Relaxed structures from a DFT study of these cases:
- a 2-atom Ir cluster on bare NiAl(110)
- a single Ir adatom on bare NiAl(110)
- a 3-atom Ir cluster on bare NiAl(110)
- a 4-atom Ir cluster on bare NiAl(110)
- a 5-atom Ir cluster on bare NiAl(110)
- a 6-atom Ir cluster on bare NiAl(110)

They can include metastable forms and reference structures, such as a clean host or a free molecule. Learned potentials proposed many of the starting structures, and made any amorphous part.

A slab (Al32IrNi32, net moment 1.7 μB), relaxed in r2SCAN+rVV10 with the first 32 atoms held:
65
Lattice="11.4299 0 0 -5.7149 8.0822 0 0 0 24.6" pbc="T T F"
Al 1.429 0 2
Al 4.286 0 2
Al 7.144 0 2
Al 10.001 0 2
Ni 0 2.021 2
Ni 2.858 2.021 2
Ni 5.715 2.021 2
Ni 8.572 2.021 2
Al -1.429 4.041 2
Al 1.429 4.041 2
Al 4.286 4.041 2
Al 7.144 4.041 2
Ni -2.858 6.062 2
Ni 0 6.062 2
Ni 2.858 6.062 2
Ni 5.715 6.062 2
Ni 0 0 4.021
Ni 2.858 0 4.021
Ni 5.715 0 4.021
Ni 8.572 0 4.021
Al -1.429 2.021 4.021
Al 1.429 2.021 4.021
Al 4.286 2.021 4.021
Al 7.144 2.021 4.021
Ni -2.858 4.041 4.021
Ni 0 4.041 4.021
Ni 2.858 4.041 4.021
Ni 5.715 4.041 4.021
Al -4.286 6.062 4.021
Al -1.429 6.062 4.021
Al 1.429 6.062 4.021
Al 4.286 6.062 4.021
Al 1.429 0 6.03
Al 4.286 0.021 6.024
Al 7.144 0 6.03
Ni -0.012 2.001 6.002
Ni 8.584 2.001 6.002
Al -1.429 4.041 6.006
Al 1.39 4.042 5.991
Al 7.182 4.041 5.991
Ni -2.845 6.082 6.002
Ni -0.012 6.082 6.002
Al 4.286 8.062 6.024
Ni 2.866 2.042 6.054
Ni 5.706 2.042 6.054
Ni 2.866 6.041 6.054
Ni 5.706 6.041 6.054
Al 4.286 4.041 6.155
Ni 2.867 0.033 7.935
Ni 5.706 0.033 7.935
Ni -2.796 4.041 7.926
Ni -0.061 4.041 7.925
Ni 2.867 8.05 7.935
Ni 5.705 8.05 7.935
Ni 2.509 4.041 8.033
Ni 6.064 4.042 8.033
Al 1.356 1.97 8.141
Al 7.217 1.97 8.141
Al 10.001 1.99 8.134
Al -4.213 6.113 8.141
Al -1.429 6.093 8.134
Al 1.356 6.113 8.141
Al 4.286 2.03 8.175
Al 4.286 6.053 8.175
Ir 4.286 4.042 9.556

A slab (Al32IrNi32), relaxed in RPBE with the first 32 atoms held:
65
Lattice="11.4299 0 0 -5.7149 8.0822 0 0 0 24.6" pbc="T T F"
Al 1.429 0 2
Al 4.286 0 2
Al 7.144 0 2
Al 10.001 0 2
Ni 0 2.021 2
Ni 2.858 2.021 2
Ni 5.715 2.021 2
Ni 8.572 2.021 2
Al -1.429 4.041 2
Al 1.429 4.041 2
Al 4.286 4.041 2
Al 7.144 4.041 2
Ni -2.858 6.062 2
Ni 0 6.062 2
Ni 2.858 6.062 2
Ni 5.715 6.062 2
Ni 0 0 4.021
Ni 2.858 0 4.021
Ni 5.715 0 4.021
Ni 8.572 0 4.021
Al -1.429 2.021 4.021
Al 1.429 2.021 4.021
Al 4.286 2.021 4.021
Al 7.144 2.021 4.021
Ni -2.858 4.041 4.021
Ni 0 4.041 4.021
Ni 2.858 4.041 4.021
Ni 5.715 4.041 4.021
Al -4.286 6.062 4.021
Al -1.429 6.062 4.021
Al 1.429 6.062 4.021
Al 4.286 6.062 4.021
Al 1.429 0 6.111
Al 4.286 0.02 6.1
Al 7.144 0 6.111
Ni -0.011 2.002 6.068
Ni 2.869 2.04 6.127
Ni 5.704 2.04 6.127
Ni 8.584 2.002 6.068
Al -1.429 4.041 6.079
Al 1.396 4.041 6.074
Al 7.176 4.041 6.074
Ni 2.869 6.043 6.127
Ni 5.703 6.043 6.127
Ni -2.846 6.081 6.068
Ni -0.011 6.081 6.068
Al 4.286 8.063 6.1
Al 4.286 4.041 6.231
Ni 2.874 0.046 8.085
Ni 5.699 0.046 8.085
Ni -2.78 4.042 8.072
Ni -0.077 4.042 8.072
Ni 2.874 8.037 8.085
Ni 5.699 8.037 8.085
Ni 2.498 4.042 8.19
Ni 6.075 4.042 8.19
Al 1.346 1.968 8.298
Al 7.227 1.968 8.298
Al 10.001 1.983 8.293
Al 4.286 2.067 8.338
Al 4.286 6.017 8.337
Al -4.203 6.115 8.298
Al -1.429 6.1 8.293
Al 1.346 6.114 8.298
Ir 4.287 4.042 9.792

A slab (Al32Ir2Ni32, net moment 1 μB), relaxed in r2SCAN+rVV10 with the first 32 atoms held:
66
Lattice="11.4299 0 0 -5.7149 8.0822 0 0 0 24.6" pbc="T T F"
Al 1.429 0 2
Al 4.286 0 2
Al 7.144 0 2
Al 10.001 0 2
Ni 0 2.021 2
Ni 2.858 2.021 2
Ni 5.715 2.021 2
Ni 8.572 2.021 2
Al -1.429 4.041 2
Al 1.429 4.041 2
Al 4.286 4.041 2
Al 7.144 4.041 2
Ni -2.858 6.062 2
Ni 0 6.062 2
Ni 2.858 6.062 2
Ni 5.715 6.062 2
Ni 0 0 4.021
Ni 2.858 0 4.021
Ni 5.715 0 4.021
Ni 8.572 0 4.021
Al -1.429 2.021 4.021
Al 1.429 2.021 4.021
Al 4.286 2.021 4.021
Al 7.144 2.021 4.021
Ni -2.858 4.041 4.021
Ni 0 4.041 4.021
Ni 2.858 4.041 4.021
Ni 5.715 4.041 4.021
Al -4.286 6.062 4.021
Al -1.429 6.062 4.021
Al 1.429 6.062 4.021
Al 4.286 6.062 4.021
Al 1.436 0.03 6.014
Al 4.267 0.016 6.007
Ni 5.732 1.999 6.004
Ni 8.567 1.986 6.025
Al -1.476 4.03 5.972
Al 4.313 4.044 6.024
Al 7.151 4.031 5.991
Ni 2.85 6.05 6.02
Ni -2.87 6.077 5.995
Ni -0.017 6.056 6.031
Ni 5.745 6.078 5.986
Al 9.999 0.004 6.069
Ni 0.016 2.046 6.072
Ni 2.842 2.067 6.08
Al 1.429 4.051 6.145
Al 1.444 8.065 6.055
Ni 2.845 0.045 7.929
Ni 5.642 0.009 7.904
Ni 0.082 0.059 7.943
Ni 5.828 4.011 7.914
Ni 8.512 4.028 7.915
Ni -0.377 4.074 7.999
Al 4.353 1.994 8.139
Al 7.16 1.971 8.139
Ni 3.205 4.053 8.129
Al -4.243 6.085 8.136
Al -1.536 6.128 8.145
Al 1.258 6.073 8.089
Al 4.505 6.092 8.059
Ni 2.863 8.03 8.077
Al 9.952 1.971 8.168
Al 1.477 2.065 8.232
Ir 1.302 4.084 9.608
Ir 2.9 6.015 9.755

A slab (Al32Ir2Ni32, net moment 1.7 μB), relaxed in r2SCAN+rVV10 with the first 32 atoms held:
66
Lattice="11.4299 0 0 -5.7149 8.0822 0 0 0 24.6" pbc="T T F"
Al 1.429 0 2
Al 4.286 0 2
Al 7.144 0 2
Al 10.001 0 2
Ni 0 2.021 2
Ni 2.858 2.021 2
Ni 5.715 2.021 2
Ni 8.572 2.021 2
Al -1.429 4.041 2
Al 1.429 4.041 2
Al 4.286 4.041 2
Al 7.144 4.041 2
Ni -2.858 6.062 2
Ni 0 6.062 2
Ni 2.858 6.062 2
Ni 5.715 6.062 2
Ni 0 0 4.021
Ni 2.858 0 4.021
Ni 5.715 0 4.021
Ni 8.572 0 4.021
Al -1.429 2.021 4.021
Al 1.429 2.021 4.021
Al 4.286 2.021 4.021
Al 7.144 2.021 4.021
Ni -2.858 4.041 4.021
Ni 0 4.041 4.021
Ni 2.858 4.041 4.021
Ni 5.715 4.041 4.021
Al -4.286 6.062 4.021
Al -1.429 6.062 4.021
Al 1.429 6.062 4.021
Al 4.286 6.062 4.021
Al 1.329 0 5.917
Al 7.183 0 6.015
Al 9.986 0 6.013
Ni -0.011 2.041 6.043
Ni 8.58 2.047 6.019
Al 1.438 4.025 6.04
Al 4.285 4.014 6.036
Al -1.43 4.069 6.036
Al 7.153 4.058 6.04
Ni 2.865 6.036 6.019
Ni 5.704 6.042 6.044
Al 4.36 0 6.058
Ni 2.852 1.998 6.064
Ni 5.734 2.022 6.051
Ni -2.864 6.085 6.065
Ni 0.019 6.06 6.051
Ni 2.669 0.001 7.687
Ni 8.625 0 7.942
Ni 11.367 0.001 7.948
Ni 0.007 4.048 7.943
Ni 5.722 4.035 7.943
Ni 5.98 0 8.037
Ni 2.867 3.992 7.956
Ni -2.848 4.091 7.956
Al -1.434 2.054 8.141
Al 4.281 6.029 8.141
Al 4.329 1.997 8.199
Al 7.198 2.061 8.16
Al 1.483 6.022 8.16
Al -1.385 6.085 8.199
Al 1.389 2.042 8.301
Al 7.104 6.041 8.301
Ir 4.07 0 9.645
Ir 1.618 0 9.833

A slab (Al32Ir2Ni32, net moment 1.5 μB), relaxed in r2SCAN+rVV10 with the first 32 atoms held:
66
Lattice="11.4299 0 0 -5.7149 8.0822 0 0 0 24.6" pbc="T T F"
Al 1.429 0 2
Al 4.286 0 2
Al 7.144 0 2
Al 10.001 0 2
Ni 0 2.021 2
Ni 2.858 2.021 2
Ni 5.715 2.021 2
Ni 8.572 2.021 2
Al -1.429 4.041 2
Al 1.429 4.041 2
Al 4.286 4.041 2
Al 7.144 4.041 2
Ni -2.858 6.062 2
Ni 0 6.062 2
Ni 2.858 6.062 2
Ni 5.715 6.062 2
Ni 0 0 4.021
Ni 2.858 0 4.021
Ni 5.715 0 4.021
Ni 8.572 0 4.021
Al -1.429 2.021 4.021
Al 1.429 2.021 4.021
Al 4.286 2.021 4.021
Al 7.144 2.021 4.021
Ni -2.858 4.041 4.021
Ni 0 4.041 4.021
Ni 2.858 4.041 4.021
Ni 5.715 4.041 4.021
Al -4.286 6.062 4.021
Al -1.429 6.062 4.021
Al 1.429 6.062 4.021
Al 4.286 6.062 4.021
Al 1.429 0 6.022
Al 7.144 0 6.022
Al 10.001 0.024 6.022
Ni -0.003 2.038 6.048
Ni 2.87 2.003 6.004
Ni 5.703 2.003 6.003
Ni 8.575 2.038 6.048
Al 1.466 4.041 5.989
Al 4.286 4.041 6.002
Al 7.106 4.041 5.989
Ni -2.854 6.044 6.048
Ni -0.003 6.044 6.048
Ni 2.87 6.08 6.004
Ni 5.703 6.08 6.004
Al -1.429 8.059 6.022
Al -1.429 4.041 6.204
Ni -0.002 0.019 7.924
Ni 8.574 0.019 7.923
Ni 2.928 4.042 7.921
Ni 5.644 4.042 7.921
Ni -2.855 8.064 7.924
Ni -0.002 8.063 7.924
Ni 0.355 4.041 8.035
Ni 8.217 4.042 8.035
Al 1.494 1.972 8.145
Al 4.286 1.992 8.142
Al 7.078 1.972 8.145
Al 1.494 6.111 8.145
Al 4.286 6.091 8.142
Al 7.078 6.111 8.145
Al 10.001 1.991 8.181
Al -1.429 6.091 8.181
Ir -1.429 4.041 9.55
Ir -1.429 4.037 11.83

A slab (Al32Ir2Ni32), relaxed in RPBE with the first 32 atoms held:
66
Lattice="11.4299 0 0 -5.7149 8.0822 0 0 0 24.6" pbc="T T F"
Al 1.429 0 2
Al 4.286 0 2
Al 7.144 0 2
Al 10.001 0 2
Ni 0 2.021 2
Ni 2.858 2.021 2
Ni 5.715 2.021 2
Ni 8.572 2.021 2
Al -1.429 4.041 2
Al 1.429 4.041 2
Al 4.286 4.041 2
Al 7.144 4.041 2
Ni -2.858 6.062 2
Ni 0 6.062 2
Ni 2.858 6.062 2
Ni 5.715 6.062 2
Ni 0 0 4.021
Ni 2.858 0 4.021
Ni 5.715 0 4.021
Ni 8.572 0 4.021
Al -1.429 2.021 4.021
Al 1.429 2.021 4.021
Al 4.286 2.021 4.021
Al 7.144 2.021 4.021
Ni -2.858 4.041 4.021
Ni 0 4.041 4.021
Ni 2.858 4.041 4.021
Ni 5.715 4.041 4.021
Al -4.286 6.062 4.021
Al -1.429 6.062 4.021
Al 1.429 6.062 4.021
Al 4.286 6.062 4.021
Al -1.47 4.032 6.049
Al 1.435 0.029 6.089
Al 4.271 0.013 6.085
Ni 0.017 2.046 6.15
Ni 5.73 2 6.068
Ni 8.565 1.992 6.087
Al 4.304 4.043 6.118
Al 7.148 4.034 6.067
Ni -2.871 6.078 6.06
Ni -0.005 6.054 6.113
Ni 2.855 6.051 6.086
Ni 5.734 6.08 6.052
Al 1.446 8.065 6.134
Al 9.998 0.009 6.154
Ni 2.842 2.062 6.159
Al 1.434 4.05 6.21
Ni 0.088 0.073 8.096
Ni 2.842 0.053 8.076
Ni 5.83 4.015 8.062
Ni 8.508 4.028 8.058
Ni -0.352 4.064 8.132
Ni -0.056 8.079 8.052
Al 1.282 6.037 8.246
Al 4.493 6.102 8.2
Ni 2.854 8.033 8.246
Al 4.358 1.991 8.292
Al 7.159 1.971 8.293
Al 9.945 1.97 8.323
Ni 3.197 4.051 8.313
Al -4.243 6.09 8.295
Al -1.536 6.124 8.3
Al 1.48 2.094 8.401
Ir 1.281 4.079 9.862
Ir 2.916 6.03 9.975

A slab (Al32Ir2Ni32, net moment 1.5 μB), relaxed in RPBE with the first 32 atoms held:
66
Lattice="11.4299 0 0 -5.7149 8.0822 0 0 0 24.6" pbc="T T F"
Al 1.429 0 2
Al 4.286 0 2
Al 7.144 0 2
Al 10.001 0 2
Ni 0 2.021 2
Ni 2.858 2.021 2
Ni 5.715 2.021 2
Ni 8.572 2.021 2
Al -1.429 4.041 2
Al 1.429 4.041 2
Al 4.286 4.041 2
Al 7.144 4.041 2
Ni -2.858 6.062 2
Ni 0 6.062 2
Ni 2.858 6.062 2
Ni 5.715 6.062 2
Ni 0 0 4.021
Ni 2.858 0 4.021
Ni 5.715 0 4.021
Ni 8.572 0 4.021
Al -1.429 2.021 4.021
Al 1.429 2.021 4.021
Al 4.286 2.021 4.021
Al 7.144 2.021 4.021
Ni -2.858 4.041 4.021
Ni 0 4.041 4.021
Ni 2.858 4.041 4.021
Ni 5.715 4.041 4.021
Al -4.286 6.062 4.021
Al -1.429 6.062 4.021
Al 1.429 6.062 4.021
Al 4.286 6.062 4.021
Al 1.429 0 6.099
Al 7.144 0 6.099
Al 10.001 0.024 6.096
Ni -0.006 2.038 6.119
Ni 2.87 2.003 6.068
Ni 5.703 2.003 6.068
Ni 8.579 2.038 6.119
Al 1.456 4.041 6.081
Al 4.286 4.041 6.082
Al 7.116 4.041 6.081
Ni -2.851 6.045 6.119
Ni -0.006 6.045 6.119
Ni 2.87 6.08 6.068
Ni 5.703 6.08 6.068
Al -1.429 8.059 6.096
Al -1.429 4.041 6.275
Ni -0.011 0.03 8.068
Ni 8.584 0.03 8.068
Ni 2.931 4.042 8.069
Ni 5.642 4.042 8.069
Ni -2.846 8.053 8.068
Ni -0.011 8.053 8.068
Ni 0.316 4.042 8.199
Ni 8.256 4.042 8.199
Al 1.498 1.973 8.293
Al 4.286 1.991 8.302
Al 7.075 1.973 8.293
Al 1.498 6.109 8.294
Al 4.286 6.092 8.302
Al 7.075 6.11 8.293
Al -1.429 2.031 8.353
Al -1.429 6.052 8.353
Ir -1.429 4.041 9.848
Ir -1.429 4.04 12.148

A slab (Al32Ir3Ni32, net moment 1.4 μB), relaxed in r2SCAN+rVV10 with the first 32 atoms held:
67
Lattice="11.4299 0 0 -5.7149 8.0822 0 0 0 24.6" pbc="T T F"
Al 1.429 0 2
Al 4.286 0 2
Al 7.144 0 2
Al 10.001 0 2
Ni 0 2.021 2
Ni 2.858 2.021 2
Ni 5.715 2.021 2
Ni 8.572 2.021 2
Al -1.429 4.041 2
Al 1.429 4.041 2
Al 4.286 4.041 2
Al 7.144 4.041 2
Ni -2.858 6.062 2
Ni 0 6.062 2
Ni 2.858 6.062 2
Ni 5.715 6.062 2
Ni 0 0 4.021
Ni 2.858 0 4.021
Ni 5.715 0 4.021
Ni 8.572 0 4.021
Al -1.429 2.021 4.021
Al 1.429 2.021 4.021
Al 4.286 2.021 4.021
Al 7.144 2.021 4.021
Ni -2.858 4.041 4.021
Ni 0 4.041 4.021
Ni 2.858 4.041 4.021
Ni 5.715 4.041 4.021
Al -4.286 6.062 4.021
Al -1.429 6.062 4.021
Al 1.429 6.062 4.021
Al 4.286 6.062 4.021
Al 1.428 4.041 5.921
Al 4.286 0 6.042
Al 10.001 0 6.045
Al -1.504 4.042 5.964
Al 4.362 4.041 5.965
Al 7.144 4.041 6.049
Al 1.43 0.016 6.05
Ni -0.024 2.017 6.058
Ni 2.88 2.018 6.06
Ni 5.714 2.002 6.061
Ni 8.573 2.001 6.061
Ni -2.856 6.081 6.061
Ni -0.023 6.065 6.061
Ni 2.881 6.066 6.059
Ni 5.715 6.082 6.061
Al 1.428 8.067 6.051
Ni -0.049 4.037 7.698
Ni 2.905 4.043 7.698
Ni 2.88 0.012 7.964
Ni 11.407 0.012 7.966
Ni 5.721 4.045 7.986
Ni 8.569 4.038 7.986
Ni -0.022 8.071 7.964
Ni 2.881 8.071 7.966
Al 1.431 2.005 8.192
Al 7.142 2.01 8.153
Al -4.284 6.073 8.153
Al 1.427 6.078 8.191
Al 4.301 2.024 8.334
Al 9.989 2.022 8.34
Al -1.443 6.059 8.335
Al 4.299 6.059 8.339
Ir 1.429 4.042 9.698
Ir -1.028 4.044 9.883
Ir 3.886 4.04 9.881

A slab (Al32Ir3Ni32), relaxed in r2SCAN+rVV10 with the first 32 atoms held:
67
Lattice="11.4299 0 0 -5.7149 8.0822 0 0 0 24.6" pbc="T T F"
Al 1.429 0 2
Al 4.286 0 2
Al 7.144 0 2
Al 10.001 0 2
Ni 0 2.021 2
Ni 2.858 2.021 2
Ni 5.715 2.021 2
Ni 8.572 2.021 2
Al -1.429 4.041 2
Al 1.429 4.041 2
Al 4.286 4.041 2
Al 7.144 4.041 2
Ni -2.858 6.062 2
Ni 0 6.062 2
Ni 2.858 6.062 2
Ni 5.715 6.062 2
Ni 0 0 4.021
Ni 2.858 0 4.021
Ni 5.715 0 4.021
Ni 8.572 0 4.021
Al -1.429 2.021 4.021
Al 1.429 2.021 4.021
Al 4.286 2.021 4.021
Al 7.144 2.021 4.021
Ni -2.858 4.041 4.021
Ni 0 4.041 4.021
Ni 2.858 4.041 4.021
Ni 5.715 4.041 4.021
Al -4.286 6.062 4.021
Al -1.429 6.062 4.021
Al 1.429 6.062 4.021
Al 4.286 6.062 4.021
Al 1.397 0.017 6.018
Al 10.001 0 5.978
Ni 2.871 2.001 6.039
Ni 5.727 1.991 6.05
Ni 8.585 2.039 5.991
Ni -0.029 2.061 6.011
Al 4.286 4.008 6.043
Al 7.144 4.041 5.991
Al -1.429 4.074 6.042
Ni 2.886 6.021 6.012
Ni 5.702 6.043 5.991
Ni -0.013 6.081 6.04
Al 1.461 8.065 6.018
Al 4.287 0 6.14
Al 1.429 4.041 6.102
Ni -2.87 6.092 6.051
Ni 8.685 0.003 7.908
Ni 5.782 4.024 7.908
Ni 8.506 4.057 7.908
Ni 5.602 8.078 7.908
Ni 2.457 0.043 8.13
Al 4.491 1.978 8.13
Al 7.242 2.038 8.139
Al 1.208 2.088 8.104
Al 9.96 2.067 8.14
Ni 2.957 3.958 8.072
Ni -0.099 4.123 8.072
Al 1.65 5.994 8.105
Al 4.328 6.015 8.14
Al 7.045 6.043 8.14
Al -1.633 6.104 8.128
Ni 0.4 8.038 8.129
Ir 4.286 -0.001 9.637
Ir 2.837 2.029 9.794
Ir 0.02 6.052 9.794

A slab (Al32Ir3Ni32, net moment 1.1 μB), relaxed in r2SCAN+rVV10 with the first 32 atoms held:
67
Lattice="11.4299 0 0 -5.7149 8.0822 0 0 0 24.6" pbc="T T F"
Al 1.429 0 2
Al 4.286 0 2
Al 7.144 0 2
Al 10.001 0 2
Ni 0 2.021 2
Ni 2.858 2.021 2
Ni 5.715 2.021 2
Ni 8.572 2.021 2
Al -1.429 4.041 2
Al 1.429 4.041 2
Al 4.286 4.041 2
Al 7.144 4.041 2
Ni -2.858 6.062 2
Ni 0 6.062 2
Ni 2.858 6.062 2
Ni 5.715 6.062 2
Ni 0 0 4.021
Ni 2.858 0 4.021
Ni 5.715 0 4.021
Ni 8.572 0 4.021
Al -1.429 2.021 4.021
Al 1.429 2.021 4.021
Al 4.286 2.021 4.021
Al 7.144 2.021 4.021
Ni -2.858 4.041 4.021
Ni 0 4.041 4.021
Ni 2.858 4.041 4.021
Ni 5.715 4.041 4.021
Al -4.286 6.062 4.021
Al -1.429 6.062 4.021
Al 1.429 6.062 4.021
Al 4.286 6.062 4.021
Al 4.295 0.034 6.03
Al 7.134 0.035 6.031
Ni 0 1.994 6.017
Ni 2.82 2 6.032
Ni 8.61 2 6.032
Ni 5.715 2.053 6.045
Al -1.398 4.042 6.011
Al 1.398 4.041 6.011
Al 4.157 4.042 6.023
Al 7.273 4.042 6.023
Ni 5.715 6.033 6.046
Ni -2.819 6.084 6.031
Ni 0 6.09 6.017
Ni 2.819 6.084 6.031
Al -4.294 8.051 6.03
Al 4.294 8.051 6.031
Ni 5.715 4.048 7.637
Ni 2.86 0.002 7.922
Ni 8.569 0.002 7.922
Ni 5.715 0.061 7.944
Ni 0 4.041 7.931
Ni 5.715 8.023 7.945
Ni -2.599 4.037 8.066
Ni 2.599 4.039 8.067
Al 1.394 1.969 8.161
Al 10.037 1.968 8.161
Al 4.242 2.051 8.215
Al 7.186 2.05 8.215
Al -4.235 6.04 8.211
Al 4.236 6.04 8.211
Al -1.393 6.113 8.16
Al 1.392 6.114 8.16
Ir 4.416 4.059 9.725
Ir 7.017 4.06 9.725
Ir 5.715 4.224 11.726

A slab (Al32Ir3Ni32, net moment 1.5 μB), relaxed in r2SCAN+rVV10 with the first 32 atoms held:
67
Lattice="11.4299 0 0 -5.7149 8.0822 0 0 0 24.6" pbc="T T F"
Al 1.429 0 2
Al 4.286 0 2
Al 7.144 0 2
Al 10.001 0 2
Ni 0 2.021 2
Ni 2.858 2.021 2
Ni 5.715 2.021 2
Ni 8.572 2.021 2
Al -1.429 4.041 2
Al 1.429 4.041 2
Al 4.286 4.041 2
Al 7.144 4.041 2
Ni -2.858 6.062 2
Ni 0 6.062 2
Ni 2.858 6.062 2
Ni 5.715 6.062 2
Ni 0 0 4.021
Ni 2.858 0 4.021
Ni 5.715 0 4.021
Ni 8.572 0 4.021
Al -1.429 2.021 4.021
Al 1.429 2.021 4.021
Al 4.286 2.021 4.021
Al 7.144 2.021 4.021
Ni -2.858 4.041 4.021
Ni 0 4.041 4.021
Ni 2.858 4.041 4.021
Ni 5.715 4.041 4.021
Al -4.286 6.062 4.021
Al -1.429 6.062 4.021
Al 1.429 6.062 4.021
Al 4.286 6.062 4.021
Al 7.134 0.004 6.028
Ni 0.016 2.001 6
Ni 2.859 1.994 6.029
Ni 5.709 2.031 6.037
Ni 8.578 2.013 6.021
Al -1.408 4.034 6.009
Al 1.421 4.035 5.991
Al 4.241 4.037 5.971
Ni 0.002 6.074 6.01
Ni 2.844 6.078 5.999
Al -4.281 8.05 6.028
Al -1.428 8.078 6.043
Al 4.304 8.071 6.015
Ni -2.862 6.042 6.059
Ni 5.729 6.039 6.053
Al 7.151 4.045 6.173
Ni 0.066 4.033 7.921
Ni 2.771 4.053 7.901
Ni -2.885 8.045 7.939
Ni 5.737 8.044 7.931
Ni 2.907 8.071 7.906
Al 7.26 1.981 8.04
Ni 5.361 4.094 7.974
Ni -0.01 8.001 7.993
Al -1.34 1.967 8.137
Al 1.411 1.991 8.135
Ni -2.53 4.036 8.079
Al 1.433 6.068 8.135
Al 4.229 6.109 8.147
Al 4.146 2.024 8.235
Al -1.382 6.074 8.151
Al 7.147 6.038 8.27
Ir 7.05 3.869 9.553
Ir 5.828 1.451 9.865
Ir 6.662 2.828 11.629

A slab (Al32Ir3Ni32), relaxed in RPBE with the first 32 atoms held:
67
Lattice="11.4299 0 0 -5.7149 8.0822 0 0 0 24.6" pbc="T T F"
Al 1.429 0 2
Al 4.286 0 2
Al 7.144 0 2
Al 10.001 0 2
Ni 0 2.021 2
Ni 2.858 2.021 2
Ni 5.715 2.021 2
Ni 8.572 2.021 2
Al -1.429 4.041 2
Al 1.429 4.041 2
Al 4.286 4.041 2
Al 7.144 4.041 2
Ni -2.858 6.062 2
Ni 0 6.062 2
Ni 2.858 6.062 2
Ni 5.715 6.062 2
Ni 0 0 4.021
Ni 2.858 0 4.021
Ni 5.715 0 4.021
Ni 8.572 0 4.021
Al -1.429 2.021 4.021
Al 1.429 2.021 4.021
Al 4.286 2.021 4.021
Al 7.144 2.021 4.021
Ni -2.858 4.041 4.021
Ni 0 4.041 4.021
Ni 2.858 4.041 4.021
Ni 5.715 4.041 4.021
Al -4.286 6.062 4.021
Al -1.429 6.062 4.021
Al 1.429 6.062 4.021
Al 4.286 6.062 4.021
Al 1.405 0.013 6.104
Al 10.001 0 6.053
Ni 2.871 2.003 6.101
Ni 5.715 1.995 6.125
Ni 8.583 2.039 6.053
Ni -0.019 2.056 6.076
Al 4.284 4.013 6.119
Al 7.144 4.041 6.068
Al -1.427 4.07 6.119
Ni 2.876 6.026 6.076
Ni 5.704 6.044 6.052
Ni -2.858 6.088 6.126
Ni -0.013 6.08 6.101
Al 1.452 8.069 6.104
Al 4.286 0 6.212
Al 1.429 4.041 6.186
Ni 8.685 0.001 8.049
Ni 11.317 -0.001 8.049
Ni 5.772 4.016 8.051
Ni 8.516 4.066 8.051
Al 1.22 2.094 8.246
Ni 2.964 3.959 8.229
Ni -0.107 4.123 8.229
Al 1.638 5.988 8.247
Ni 2.47 0.042 8.294
Al 4.472 1.953 8.289
Al 7.242 2.042 8.285
Al 9.959 2.067 8.284
Al 4.328 6.016 8.284
Al 7.045 6.04 8.286
Al -1.614 6.13 8.289
Ni 0.387 8.04 8.294
Ir 4.286 0 9.897
Ir 2.821 2.05 10.019
Ir 0.036 6.032 10.019

A slab (Al32Ir3Ni32, net moment 0.8 μB), relaxed in RPBE with the first 32 atoms held:
67
Lattice="11.4299 0 0 -5.7149 8.0822 0 0 0 24.6" pbc="T T F"
Al 1.429 0 2
Al 4.286 0 2
Al 7.144 0 2
Al 10.001 0 2
Ni 0 2.021 2
Ni 2.858 2.021 2
Ni 5.715 2.021 2
Ni 8.572 2.021 2
Al -1.429 4.041 2
Al 1.429 4.041 2
Al 4.286 4.041 2
Al 7.144 4.041 2
Ni -2.858 6.062 2
Ni 0 6.062 2
Ni 2.858 6.062 2
Ni 5.715 6.062 2
Ni 0 0 4.021
Ni 2.858 0 4.021
Ni 5.715 0 4.021
Ni 8.572 0 4.021
Al -1.429 2.021 4.021
Al 1.429 2.021 4.021
Al 4.286 2.021 4.021
Al 7.144 2.021 4.021
Ni -2.858 4.041 4.021
Ni 0 4.041 4.021
Ni 2.858 4.041 4.021
Ni 5.715 4.041 4.021
Al -4.286 6.062 4.021
Al -1.429 6.062 4.021
Al 1.429 6.062 4.021
Al 4.286 6.062 4.021
Al 4.295 0.031 6.106
Al 7.135 0.031 6.106
Ni 0 1.994 6.081
Ni 2.828 2.001 6.102
Ni 8.602 2.001 6.102
Ni 5.715 2.051 6.125
Al -1.405 4.041 6.094
Al 1.405 4.041 6.094
Al 4.186 4.041 6.092
Al 7.244 4.041 6.093
Ni 5.715 6.032 6.127
Ni -2.828 6.081 6.102
Ni 0 6.087 6.08
Ni 2.828 6.081 6.102
Al -4.294 8.051 6.105
Al 4.294 8.051 6.105
Ni 5.714 4.043 7.813
Ni 2.858 0 8.064
Ni 8.572 0 8.064
Ni 5.715 0.065 8.09
Ni 0 4.041 8.074
Ni 5.715 8.018 8.088
Ni -2.634 4.039 8.207
Ni 2.635 4.039 8.205
Al -1.393 1.97 8.308
Al 1.394 1.97 8.308
Al -1.393 6.111 8.306
Al 1.393 6.111 8.306
Al 4.245 2.054 8.415
Al 7.185 2.054 8.414
Al -4.243 6.032 8.418
Al 4.243 6.033 8.419
Ir 4.417 4.049 9.983
Ir 7.013 4.049 9.983
Ir 5.716 4.14 12.016
